Relaxed structures from a DFT study of a regular Si-N bond near the interface of nitrided SiO2 on Si(001)

They can include metastable forms and reference structures, such as a clean host or a free molecule. Learned potentials proposed many of the starting structures, and made any amorphous part.

A reaction's end (H7N9O80Si169), relaxed in r2SCAN:
265
Lattice="12.1738 0 0 0 12.1738 0 0.1774 0.0424 29.7856" pbc="T T T"
O 0.737 5.772 0.121
O 4.838 9.837 0.18
O 7.205 2.583 0.285
Si 10.685 11.688 0.331
Si 1.588 0.277 0.358
Si 8.76 3.017 0.537
Si 4.016 5.374 0.54
Si 10.745 7.868 0.568
Si 6.347 10.327 0.609
Si 5.775 1.904 0.653
O 1.253 3.415 0.656
Si 8.466 6.997 0.717
Si 3.391 9.273 0.734
Si 0.062 6.345 1.545
Si 9.785 1.24 1.726
Si 1.395 2.2 1.743
Si 8.609 4.953 1.85
Si 10.945 9.855 1.803
Si 4.85 3.659 1.889
Si 3.747 7.282 1.872
Si 7.34 8.633 1.92
Si 6.109 0.025 1.98
Si 2.408 10.943 1.97
Si 11.633 1.837 3.095
Si 10.549 5.443 3.071
Si 1.827 6.76 3.117
Si 8.022 0.615 3.209
Si 3.073 2.971 3.238
Si 6.739 4.327 3.176
Si 5.545 7.919 3.245
Si 9.166 9.285 3.243
Si 0.589 10.304 3.248
Si 4.243 11.649 3.287
Si 9.861 7.332 4.438
Si 0.033 0.032 4.529
Si 7.381 2.485 4.518
Si 11.055 3.657 4.507
Si 2.429 4.89 4.475
Si 6.156 6.11 4.589
Si 1.258 8.514 4.586
Si 4.9 9.774 4.565
Si 3.707 1.257 4.678
Si 8.585 11.036 4.654
Si 1.84 0.639 5.944
Si 5.579 1.884 5.938
Si 9.21 3.096 5.877
Si 0.66 4.294 5.901
Si 4.276 5.508 5.866
Si 8.032 6.737 5.86
Si 11.605 7.932 5.915
Si 3.091 9.156 5.926
Si 6.729 10.4 5.934
Si 10.429 11.63 5.962
Si 7.39 8.557 7.244
Si 6.155 0.053 7.299
Si 9.809 1.294 7.282
Si 1.268 2.493 7.284
Si 4.932 3.723 7.261
Si 8.617 4.928 7.252
Si 0.057 6.121 7.274
Si 3.709 7.325 7.269
Si 11.029 9.772 7.283
Si 2.481 10.984 7.282
Si 7.991 0.668 8.641
Si 3.107 3.119 8.621
Si 6.772 4.341 8.61
Si 10.418 5.544 8.645
Si 1.884 6.74 8.64
Si 5.559 7.944 8.607
Si 9.193 9.18 8.634
Si 4.312 11.62 8.628
Si 11.622 1.903 8.651
Si 0.678 10.372 8.655
Si 0.074 0.054 9.974
Si 3.715 1.297 9.958
Si 7.39 2.515 9.973
Si 11.041 3.74 10.007
Si 2.526 4.942 10.018
Si 6.187 6.154 10.005
Si 9.803 7.368 10.018
Si 1.28 8.551 10.027
Si 4.928 9.776 9.966
Si 8.593 11.007 9.993
Si 1.902 0.695 11.316
Si 5.545 1.905 11.299
Si 9.211 3.153 11.346
Si 6.746 10.392 11.326
Si 10.432 11.622 11.334
Si 0.695 4.337 11.373
Si 4.368 5.576 11.377
Si 7.993 6.758 11.406
Si 11.616 7.979 11.398
Si 3.117 9.171 11.366
Si 6.114 0.064 12.632
Si 9.861 1.315 12.636
Si 1.333 2.504 12.709
Si 5.012 3.73 12.687
Si 12.229 6.143 12.749
Si 7.346 8.597 12.739
Si 2.493 11.043 12.659
Si 8.616 4.936 12.789
Si 3.767 7.393 12.787
Si 11.018 9.831 12.752
Si 7.976 0.736 13.87
Si 3.206 3.119 14.019
Si 4.306 11.603 14.027
Si 11.672 1.895 14.05
Si 6.787 4.301 14.143
Si 1.892 6.755 14.073
Si 9.149 9.258 14.087
Si 0.694 10.505 14.069
Si 10.449 5.513 14.181
Si 5.587 8.012 14.211
Si 8.54 11.198 15.307
Si 3.802 1.281 15.354
Si 7.436 2.42 15.408
Si 2.52 4.894 15.384
Si 9.828 7.431 15.414
Si 1.389 8.676 15.351
Si 12.232 0.12 15.513
Si 11.059 3.631 15.532
Si 6.163 6.086 15.539
Si 5.007 9.934 15.561
H 11.078 9.957 16.42
Si 11.6 8.573 16.549
Si 5.775 1.318 16.642
Si 10.136 0.073 16.671
Si 1.933 0.96 16.716
Si 9.399 2.444 16.729
Si 6.65 11.257 16.72
Si 0.896 3.901 16.761
Si 4.139 5.845 16.786
Si 7.924 6.977 16.816
Si 3.237 8.945 16.795
O 3.696 7.397 17.047
O 7.28 8.505 17.072
O 1.443 2.431 17.274
H 10.226 6.726 17.503
O 2.467 0.025 17.969
H 5.562 1.874 18.003
O 0.73 4.83 18.07
O 9.12 3.113 18.233
N 9.959 11.437 18.234
O 4.05 5.16 18.27
O 10.789 6.586 18.281
O 0.432 10.741 18.341
N 2.938 9.49 18.442
N 7.192 10.8 18.383
Si 6.994 9.108 18.568
Si 11.673 7.904 18.796
Si 1.993 10.884 18.797
O 5.477 8.778 18.963
Si 8.47 11.668 19.124
H 9.958 5.811 19.232
Si 8.029 6.598 19.204
Si 11.23 10.77 19.195
O 8.087 1.058 19.373
O 7.98 8.229 19.537
Si 8.376 2.644 19.608
Si 0.722 5.354 19.596
O 6.576 6.004 19.608
O 0.599 6.998 19.602
Si 4.01 8.719 19.61
O 6.926 3.367 19.825
Si 3.673 5.554 19.814
N 9.218 5.653 19.947
N 11.109 9.134 19.912
O 3.698 7.174 19.998
O 2.185 5.036 20.218
O 11.659 4.64 20.37
O 1.967 11.088 20.4
O 11.307 11.853 20.418
Si 6.346 4.702 20.55
O 8.806 11.086 20.609
O 4.734 4.723 20.74
Si 10.111 4.63 20.945
N 9.377 3.031 20.982
O 4.014 9.629 20.958
Si 10.097 11.606 21.476
Si 10.859 8.943 21.649
Si 2.906 10.605 21.629
O 7.214 4.908 21.91
O 9.533 8.13 22.097
O 3.466 11.967 22.284
O 9.732 0.668 22.369
O 10.619 10.388 22.359
Si 9.306 2.205 22.502
O 10.264 5.173 22.478
O 12.144 8.375 22.465
O 2.16 9.748 22.762
O 5.818 0.48 23.124
O 7.843 2.162 23.223
Si 7.051 5.61 23.359
O 7.552 7.146 23.433
O 10.426 2.825 23.488
O 5.454 5.616 23.515
Si 4.27 0.32 23.567
Si 8.87 8.085 23.595
Si 0.956 9.059 23.567
Si 10.932 4.344 23.701
O 0.367 4.427 23.664
O 2.896 5.179 23.972
Si 6.943 1.132 24.096
O 3.828 1.778 24.154
O 8.491 9.544 24.241
O 7.781 4.731 24.512
H 9.815 7.441 24.5
O 0.309 10.184 24.523
Si 4.351 5.418 24.645
O 1.455 7.881 24.557
Si 1.572 4.615 24.714
O 4.081 11.397 24.745
O 7.811 12.09 24.655
O 10.346 4.867 25.108
Si 8.735 10.878 25.15
O 10.264 11.416 25.063
O 6.128 1.864 25.329
Si 4.592 2.438 25.456
O 1.857 3.264 25.544
O 4.673 4.06 25.475
O 4.415 6.761 25.55
Si 8.871 4.528 25.7
Si 11.632 10.853 25.707
O 1.176 5.644 25.872
Si 0.923 7.211 25.934
O 5.294 9.371 25.869
Si 4.312 10.648 26.141
O 11.517 7.38 26.175
O 8.889 3.013 26.27
Si 5.199 7.85 26.465
O 0.336 11.975 26.471
O 2.934 10.02 26.736
O 8.399 10.618 26.712
O 6.681 7.339 26.771
N 3.729 2.028 26.906
O 8.54 5.517 26.914
O 11.207 9.811 26.861
Si 2.241 2.9 27.076
O 9.202 8.054 27.137
O 1.665 7.8 27.228
O 4.834 11.734 27.245
Si 10.786 8.32 27.261
O 10.748 1.396 27.425
Si 8.076 6.951 27.466
Si 9.336 2.155 27.578
Si 12.207 0.782 27.731
O 1.094 1.982 27.706
H 7.226 1.204 27.758
O 4.261 7.977 27.785
Si 2.829 8.753 27.75
N 8.194 0.925 27.865
Si 4.185 0.83 28.045
O 2.294 4.206 28.056
Si 8.436 11.431 28.115
O 9.534 3.218 28.807
O 11.287 8.037 28.759
O 9.851 11.25 28.91
O 2.92 0.396 28.962
O 5.322 1.465 29.005
O 7.282 10.731 29.006
O 7.883 6.846 29.053
H 5.092 5.621 29.159
N 0.189 0.075 29.328
O 2.518 9.188 29.261
Si 2.068 4.688 29.604

A reaction's end (H7N9O80Si169), relaxed in r2SCAN:
265
Lattice="12.1738 0 0 0 12.1738 0 0.1774 0.0424 29.7856" pbc="T T T"
O 4.856 9.847 0.14
O 0.747 5.787 0.151
O 7.191 2.602 0.347
Si 1.615 0.325 0.378
Si 10.693 11.768 0.363
Si 8.732 3.083 0.581
O 1.319 3.425 0.629
Si 4.043 5.399 0.563
Si 10.78 7.886 0.581
Si 6.348 10.371 0.598
Si 5.753 1.928 0.686
Si 8.49 7.005 0.704
Si 3.403 9.277 0.675
Si 0.068 6.348 1.577
Si 9.775 1.291 1.749
Si 1.42 2.238 1.754
Si 10.94 9.886 1.795
Si 4.842 3.68 1.923
Si 8.595 4.992 1.902
Si 3.746 7.308 1.869
Si 7.34 8.646 1.883
Si 2.409 10.93 1.937
Si 6.084 0.036 1.997
Si 11.641 1.856 3.1
Si 10.55 5.444 3.098
Si 1.836 6.76 3.129
Si 8.008 0.62 3.215
Si 6.727 4.332 3.211
Si 5.551 7.923 3.232
Si 9.159 9.283 3.229
Si 0.592 10.301 3.233
Si 3.071 2.983 3.269
Si 4.223 11.63 3.289
Si 9.845 7.329 4.444
Si 0.028 0.025 4.517
Si 7.363 2.473 4.535
Si 11.044 3.649 4.527
Si 2.418 4.89 4.498
Si 6.131 6.112 4.603
Si 1.242 8.508 4.585
Si 4.888 9.755 4.564
Si 8.567 11.022 4.647
Si 3.686 1.236 4.682
Si 1.824 0.609 5.949
Si 5.559 1.847 5.945
Si 9.195 3.068 5.889
Si 0.649 4.273 5.917
Si 4.259 5.483 5.888
Si 8.015 6.716 5.866
Si 11.592 7.912 5.916
Si 3.079 9.124 5.925
Si 6.715 10.369 5.933
Si 10.421 11.602 5.947
Si 9.792 1.251 7.279
Si 1.247 2.455 7.288
Si 4.902 3.675 7.273
Si 8.585 4.895 7.258
Si 12.204 6.092 7.278
Si 3.677 7.291 7.28
Si 7.36 8.521 7.252
Si 11.005 9.742 7.28
Si 2.459 10.943 7.281
Si 6.128 12.182 7.302
Si 7.973 0.605 8.63
Si 11.605 1.848 8.65
Si 3.08 3.046 8.641
Si 6.739 4.291 8.617
Si 10.392 5.495 8.645
Si 1.856 6.686 8.648
Si 5.525 7.894 8.616
Si 9.17 9.13 8.63
Si 4.287 11.558 8.634
Si 0.656 10.317 8.651
Si 3.668 1.205 9.983
Si 7.355 2.442 9.954
Si 11.014 3.68 10
Si 2.49 4.873 10.019
Si 6.133 6.096 10.016
Si 9.769 7.31 10.015
Si 1.243 8.49 10.029
Si 4.885 9.711 9.982
Si 8.561 10.944 9.991
Si 12.219 12.163 9.971
Si 5.517 1.817 11.286
Si 9.179 3.062 11.316
Si 6.715 10.314 11.323
Si 10.409 11.535 11.323
Si 1.853 0.572 11.356
Si 0.669 4.251 11.375
Si 4.309 5.506 11.399
Si 7.954 6.689 11.392
Si 11.585 7.898 11.397
Si 3.069 9.095 11.384
Si 9.823 1.221 12.609
Si 6.066 12.147 12.627
Si 1.291 2.404 12.711
Si 4.97 3.632 12.667
Si 8.568 4.837 12.738
Si 12.205 6.057 12.745
Si 7.318 8.52 12.737
Si 10.979 9.741 12.749
Si 2.401 10.904 12.739
Si 3.688 7.321 12.817
Si 7.949 0.618 13.843
Si 11.629 1.758 14.036
Si 3.177 3.002 14.008
Si 4.248 11.514 14.024
Si 6.751 4.202 14.102
Si 10.406 5.371 14.109
Si 1.81 6.695 14.143
Si 9.142 9.143 14.082
Si 5.542 7.935 14.184
Si 0.592 10.308 14.187
Si 2.514 4.793 15.347
Si 9.78 7.245 15.348
Si 8.515 11.087 15.294
Si 3.735 1.173 15.379
Si 7.392 2.31 15.354
Si 11.011 3.51 15.473
Si 6.136 5.999 15.478
Si 4.919 9.831 15.535
Si 12.169 12.166 15.533
Si 1.155 8.481 15.602
Si 5.738 1.222 16.61
Si 1.851 0.844 16.749
Si 9.343 2.351 16.675
Si 0.863 3.789 16.651
Si 4.146 5.787 16.719
Si 7.927 6.898 16.684
Si 6.587 11.155 16.654
Si 10.101 12.108 16.709
Si 3.151 8.859 16.822
Si 11.344 8.033 16.879
H 10.782 9.41 16.941
O 3.665 7.318 17.027
O 7.26 8.417 16.973
O 1.373 2.342 17.26
O 0.697 4.809 17.91
H 5.567 1.772 17.981
O 2.305 12.106 18.039
O 8.98 3.152 18.111
O 4.217 5.141 18.221
N 7.139 10.713 18.303
N 9.94 11.267 18.254
Si 7.025 9.01 18.479
N 2.991 9.449 18.472
O 0.401 10.448 18.498
Si 1.95 10.762 18.891
Si 8.388 6.587 18.981
O 5.547 8.609 18.963
Si 8.416 11.575 19.055
O 8.127 1.005 19.229
Si 11.143 7.411 19.23
Si 11.15 10.497 19.276
O 8.104 8.177 19.387
Si 8.329 2.592 19.495
Si 0.827 5.141 19.471
O 7.119 5.724 19.471
O 0.426 6.719 19.626
Si 4.079 8.696 19.608
Si 3.794 5.558 19.735
N 9.922 6.098 19.665
O 6.873 3.196 19.922
O 3.68 7.16 19.983
O 2.318 4.934 20.054
N 10.929 8.921 20.085
O 11.874 4.278 20.259
Si 6.526 4.667 20.532
O 2.05 11.009 20.49
O 11.204 11.594 20.485
Si 10.322 4.646 20.63
O 8.608 11.026 20.557
O 4.929 4.877 20.674
N 9.377 3.163 20.772
O 4.15 9.616 20.947
Si 9.893 11.506 21.45
H 0.398 7.042 21.486
Si 3.105 10.636 21.668
O 7.346 4.988 21.899
Si 10.903 8.906 21.893
O 9.565 0.744 22.082
H 11.224 6.402 22.117
O 11.807 7.202 22.056
O 10.431 5.122 22.223
O 3.689 12.049 22.203
Si 9.305 2.296 22.313
O 0.215 9.4 22.393
O 10.18 10.33 22.449
O 9.684 8.016 22.574
O 2.581 9.878 22.994
O 5.972 0.587 23.132
O 7.914 2.351 23.175
O 10.524 2.79 23.256
Si 7.042 5.687 23.331
O 5.449 5.508 23.418
O 7.378 7.27 23.424
Si 4.417 0.403 23.537
Si 11.025 4.291 23.515
O 0.458 4.389 23.542
Si 1.178 9.436 23.653
Si 8.699 8.145 23.846
O 2.911 5.285 23.986
Si 7.068 1.295 24.091
O 3.924 1.849 24.131
O 1.334 8.018 24.434
O 8.35 9.653 24.369
O 7.798 4.885 24.523
Si 4.395 5.468 24.611
O 8.016 0.136 24.653
Si 1.576 4.684 24.674
O 4.234 11.493 24.728
O 0.646 10.475 24.756
O 10.396 4.877 24.871
H 9.331 7.439 24.952
O 10.366 11.362 25.078
Si 8.786 10.997 25.178
O 6.212 2 25.32
O 4.585 6.851 25.43
Si 4.649 2.513 25.454
O 4.672 4.139 25.499
O 1.87 3.372 25.558
Si 8.967 4.665 25.624
O 1.026 5.751 25.724
Si 0.861 7.331 25.821
Si 11.747 10.99 25.826
O 5.41 9.455 25.876
Si 4.405 10.719 26.12
O 11.474 7.555 26.154
O 8.954 3.178 26.271
Si 5.312 7.915 26.418
O 0.327 12.2 26.562
O 3.024 10.06 26.674
O 8.424 10.793 26.737
O 8.811 5.728 26.81
O 6.793 7.412 26.764
N 3.754 2.097 26.895
O 11.365 9.946 27
Si 2.284 3.009 27.084
O 1.716 7.849 27.081
O 4.867 11.807 27.249
O 9.257 8.272 27.337
Si 10.861 8.462 27.342
O 10.766 1.608 27.534
Si 8.197 7.059 27.471
Si 9.332 2.329 27.611
O 4.312 7.978 27.697
Si 2.886 8.769 27.656
Si 12.214 0.975 27.829
H 7.233 1.352 27.787
O 1.135 2.143 27.785
N 8.205 1.08 27.878
Si 4.191 0.892 28.043
O 2.351 4.338 28.038
Si 8.447 11.584 28.143
O 9.455 3.391 28.847
O 11.417 8.053 28.793
O 9.864 11.384 28.922
O 2.923 0.446 28.954
O 5.313 1.53 29.02
O 7.944 6.777 29.032
O 7.295 10.869 29.027
H 5.136 5.639 29.194
O 2.563 9.17 29.177
N 0.194 0.196 29.386
Si 2.103 4.737 29.61

A reaction's end (H7N9O80Si169), relaxed in r2SCAN:
265
Lattice="12.1738 0 0 0 12.1738 0 0.1774 0.0424 29.7856" pbc="T T T"
O 0.735 5.787 0.145
O 4.841 9.858 0.18
O 7.192 2.602 0.312
Si 1.586 0.315 0.377
Si 10.678 11.752 0.354
Si 8.74 3.068 0.546
O 1.3 3.428 0.64
Si 4.029 5.402 0.556
Si 10.762 7.89 0.582
Si 6.339 10.376 0.619
Si 5.759 1.925 0.67
Si 8.483 7.011 0.705
Si 3.401 9.284 0.744
Si 0.063 6.357 1.569
Si 9.776 1.289 1.739
Si 1.404 2.232 1.754
Si 10.94 9.887 1.798
Si 4.842 3.678 1.906
Si 8.599 4.983 1.873
Si 3.753 7.299 1.892
Si 7.339 8.65 1.893
Si 6.09 0.05 2.005
Si 2.403 10.954 1.966
Si 11.633 1.861 3.101
Si 10.547 5.449 3.086
Si 1.832 6.763 3.131
Si 8.016 0.632 3.215
Si 6.731 4.335 3.193
Si 5.558 7.926 3.246
Si 9.161 9.29 3.232
Si 0.585 10.311 3.244
Si 3.072 2.983 3.258
Si 4.229 11.653 3.3
Si 9.851 7.336 4.438
Si 0.03 0.037 4.524
Si 7.373 2.488 4.531
Si 11.047 3.662 4.522
Si 2.423 4.893 4.492
Si 6.146 6.112 4.6
Si 1.248 8.517 4.586
Si 4.895 9.771 4.565
Si 8.577 11.036 4.646
Si 3.696 1.256 4.69
Si 5.572 1.87 5.947
Si 9.203 3.086 5.888
Si 0.655 4.283 5.914
Si 4.269 5.496 5.881
Si 8.026 6.727 5.864
Si 11.598 7.922 5.912
Si 3.086 9.14 5.922
Si 6.725 10.389 5.93
Si 1.832 0.626 5.95
Si 10.426 11.618 5.95
Si 7.376 8.541 7.242
Si 6.145 0.031 7.3
Si 9.805 1.271 7.279
Si 1.257 2.472 7.29
Si 4.917 3.698 7.274
Si 8.602 4.914 7.259
Si 0.043 6.107 7.274
Si 3.694 7.31 7.272
Si 11.018 9.757 7.275
Si 2.473 10.961 7.279
Si 7.99 0.631 8.631
Si 3.094 3.073 8.637
Si 6.756 4.317 8.617
Si 10.408 5.516 8.645
Si 1.87 6.712 8.638
Si 5.545 7.922 8.606
Si 9.185 9.149 8.624
Si 0.668 10.34 8.646
Si 4.306 11.579 8.629
Si 11.617 1.867 8.654
Si 3.689 1.23 9.971
Si 7.38 2.472 9.955
Si 11.032 3.704 9.999
Si 2.508 4.906 10.011
Si 6.159 6.132 10.008
Si 9.788 7.336 10.013
Si 1.26 8.518 10.021
Si 4.914 9.738 9.979
Si 8.584 10.965 9.984
Si 0.063 12.182 9.974
Si 1.88 0.604 11.348
Si 5.54 1.839 11.271
Si 9.202 3.096 11.325
Si 6.751 10.337 11.325
Si 10.424 11.556 11.326
Si 0.687 4.29 11.367
Si 4.334 5.55 11.379
Si 7.977 6.718 11.396
Si 11.603 7.932 11.392
Si 3.089 9.13 11.368
Si 9.846 1.248 12.607
Si 5.003 3.672 12.625
Si 6.105 12.178 12.619
Si 1.322 2.446 12.691
Si 12.219 6.096 12.739
Si 2.441 10.941 12.729
Si 8.598 4.878 12.752
Si 3.707 7.364 12.799
Si 7.353 8.545 12.751
Si 11.004 9.768 12.758
Si 7.974 0.658 13.854
Si 11.662 1.798 14.012
Si 3.219 3.061 13.965
Si 4.3 11.538 14.015
Si 6.766 4.22 14.083
Si 10.435 5.428 14.135
Si 1.829 6.735 14.121
Si 9.178 9.164 14.116
Si 5.555 7.972 14.174
Si 0.63 10.362 14.171
Si 3.825 1.24 15.311
Si 2.529 4.833 15.316
Si 8.555 11.126 15.3
Si 7.42 2.356 15.372
Si 6.112 6.011 15.433
Si 9.81 7.28 15.435
Si 12.235 0.056 15.515
Si 11.037 3.542 15.455
Si 1.197 8.533 15.571
Si 4.974 9.868 15.554
Si 10.139 0.054 16.65
Si 5.783 1.242 16.626
Si 0.891 3.808 16.615
Si 1.97 0.913 16.672
Si 9.376 2.408 16.681
Si 4.143 5.796 16.718
Si 7.878 6.884 16.654
Si 6.662 11.17 16.708
Si 3.191 8.877 16.804
Si 11.405 8.178 16.906
H 10.837 9.553 16.914
O 3.711 7.343 17.035
O 7.195 8.383 17.006
O 1.447 2.379 17.225
O 0.666 4.815 17.862
O 2.6 12.182 17.907
H 5.563 1.818 17.979
O 9.059 3.091 18.187
O 4.145 5.102 18.196
N 10.021 11.482 18.232
N 7.274 10.683 18.342
O 0.512 10.874 18.307
Si 7.041 8.991 18.521
N 2.98 9.465 18.452
Si 2.08 10.906 18.772
Si 8.122 6.443 18.933
O 5.546 8.725 19.045
Si 8.515 11.596 19.101
Si 11.344 10.955 19.214
O 8.051 0.978 19.315
Si 11.69 7.897 19.31
Si 0.832 5.237 19.396
O 6.68 5.841 19.386
O 0.791 6.874 19.375
O 8.094 8.064 19.372
Si 8.347 2.551 19.555
Si 4.044 8.679 19.619
Si 3.747 5.504 19.726
O 6.931 3.278 19.893
N 9.326 5.713 19.89
O 3.712 7.118 19.947
O 2.271 4.882 20.032
N 11.324 9.419 20.014
O 11.778 4.507 20.177
O 2.061 11.149 20.367
O 11.306 12.064 20.422
Si 6.412 4.695 20.501
H 9.392 6.456 20.595
O 8.877 11.048 20.586
Si 10.226 4.505 20.71
O 4.804 4.739 20.698
O 11.079 7.33 20.823
N 9.415 2.973 20.867
O 3.998 9.563 20.983
H 11.439 6.6 21.345
Si 10.133 11.637 21.479
Si 2.933 10.612 21.624
Si 10.875 8.949 21.716
O 7.253 5.048 21.85
O 10.429 5.119 22.235
O 9.384 8.399 22.18
O 3.546 11.951 22.285
O 9.609 0.664 22.357
Si 9.276 2.221 22.438
O 10.716 10.472 22.381
O 12.061 8.436 22.743
O 2.109 9.805 22.734
O 5.857 0.481 23.193
O 7.808 2.269 23.157
Si 7.031 5.704 23.318
O 10.422 2.836 23.396
O 7.447 7.264 23.45
O 5.435 5.595 23.463
Si 4.297 0.319 23.594
Si 10.982 4.339 23.555
O 0.419 4.382 23.578
Si 8.73 8.262 23.648
Si 0.977 9.166 23.678
O 2.883 5.261 23.98
Si 6.963 1.242 24.104
O 3.84 1.784 24.165
O 8.338 9.707 24.305
O 7.794 4.83 24.458
Si 4.356 5.465 24.626
H 9.666 7.599 24.557
O 1.559 8.003 24.649
O 0.426 10.323 24.645
O 7.914 0.13 24.727
Si 1.561 4.651 24.686
O 4.054 11.401 24.765
O 10.369 4.952 24.909
O 10.291 11.429 25.103
Si 8.729 11.008 25.197
O 6.139 1.978 25.325
Si 4.583 2.489 25.457
O 4.637 4.111 25.472
O 4.489 6.81 25.517
O 1.863 3.325 25.55
Si 8.931 4.638 25.603
O 1.049 5.686 25.788
Si 11.67 10.948 25.785
Si 0.933 7.263 25.945
O 5.317 9.416 25.898
O 8.956 3.142 26.235
O 11.535 7.528 26.168
Si 4.299 10.662 26.166
Si 5.248 7.886 26.467
O 0.336 12.115 26.515
O 8.689 5.667 26.801
O 6.739 7.398 26.771
O 2.939 9.995 26.762
O 8.382 10.736 26.751
N 3.726 2.083 26.916
O 11.277 9.927 26.973
Si 2.25 2.977 27.087
O 9.234 8.2 27.205
O 1.715 7.718 27.274
Si 10.827 8.427 27.305
O 4.803 11.772 27.253
Si 8.15 7.031 27.447
O 10.75 1.524 27.476
Si 9.333 2.282 27.569
H 7.221 1.329 27.744
Si 12.203 0.901 27.781
O 1.099 2.093 27.758
O 4.306 7.968 27.788
Si 2.857 8.716 27.767
N 8.19 1.051 27.852
O 2.312 4.302 28.043
Si 4.168 0.874 28.052
Si 8.42 11.558 28.142
O 9.481 3.339 28.811
O 11.338 8.052 28.78
O 9.832 11.36 28.932
O 2.903 0.441 28.968
O 5.31 1.496 29.016
O 7.95 6.812 29.024
O 7.263 10.863 29.034
H 5.122 5.644 29.187
O 2.537 9.16 29.273
N 0.179 0.155 29.36
Si 2.084 4.731 29.608
